Relaxed surfaces of RhBi25Li2Mg24Na26 (P2)

Miller indices refer to the conventional cell with roughly a = 16.8 Å, b = 7.8 Å, c = 16.8 Å, beta = 89.7°. A slab's termination, or an adsorbate's site, needn't be the most stable one. Unless it was free, the lattice is the bulk crystal's, which may come from another functional.

A (010) slab with CO added as an adsorbate (Bi25CLi2Mg24Na26ORh), relaxed in RPBE with the first 52 atoms held:
80
Lattice="17.1497 0 0 0.0277 17.1555 0 0 0 20.4905" pbc="T T F"
Na 0 0 6.418
Na 6.537 1.306 6.358
Na 13.284 2.581 6.354
Na 2.577 3.87 6.389
Na 9.235 5.268 6.381
Na 15.854 6.545 6.367
Na 5.274 7.915 6.387
Na 11.903 9.241 6.387
Na 1.324 10.611 6.367
Na 7.943 11.887 6.381
Na 14.601 13.285 6.389
Na 3.894 14.575 6.354
Na 10.641 15.849 6.358
Bi 3.276 0.653 7.068
Bi 9.897 1.988 7.084
Bi 16.494 3.279 7.074
Bi 5.923 4.622 7.103
Bi 12.535 5.923 7.101
Bi 1.994 7.253 7.098
Bi 8.589 8.578 7.109
Bi 15.183 9.903 7.098
Bi 4.643 11.232 7.101
Bi 11.254 12.534 7.103
Bi 0.683 13.877 7.074
Bi 7.281 15.167 7.084
Bi 13.901 16.503 7.068
Mg 8.575 0 8.987
Mg 11.947 0.657 8.958
Mg 4.524 2.612 8.983
Mg 7.898 3.281 9.006
Mg 11.24 3.931 9.01
Mg 14.55 4.546 8.976
Mg 0.677 5.189 8.984
Mg 3.942 5.918 9.032
Mg 7.258 6.588 9.02
Mg 10.572 7.247 9.024
Mg 13.88 7.901 9.008
Mg 0.014 8.578 9.009
Mg 3.298 9.254 9.008
Mg 6.606 9.909 9.024
Mg 9.92 10.568 9.02
Mg 13.236 11.237 9.032
Mg 16.5 11.967 8.984
Mg 2.627 12.61 8.976
Mg 5.937 13.225 9.01
Mg 9.279 13.874 9.006
Mg 12.653 14.543 8.983
Mg 5.23 16.499 8.958
Mg 15.415 1.156 9.062
Li 1.255 1.882 9.06
Li 15.922 15.274 9.06
Mg 1.763 16 9.062
Rh 17.144 0.005 10.884
Bi 6.56 1.301 10.898
Bi 13.276 2.579 10.917
Bi 2.629 3.938 10.946
Bi 9.255 5.25 10.937
Bi 15.851 6.563 10.909
Bi 5.287 7.921 10.935
Bi 11.889 9.235 10.936
Bi 1.326 10.594 10.909
Bi 7.92 11.907 10.938
Bi 14.548 13.218 10.946
Bi 3.897 14.579 10.922
Bi 10.617 15.854 10.898
Na 2.993 0.668 11.649
Na 9.919 1.943 11.635
Na 16.613 3.024 11.649
Na 12.588 5.891 11.647
Na 4.588 11.262 11.648
Na 0.558 14.136 11.648
Na 7.26 15.215 11.636
Na 14.18 16.493 11.65
Na 5.887 4.578 11.661
Na 1.975 7.227 11.656
Na 8.588 8.577 11.656
Na 15.203 9.929 11.655
Na 11.29 12.578 11.662
C 17.098 0.037 12.721
O 17.082 0.051 13.907
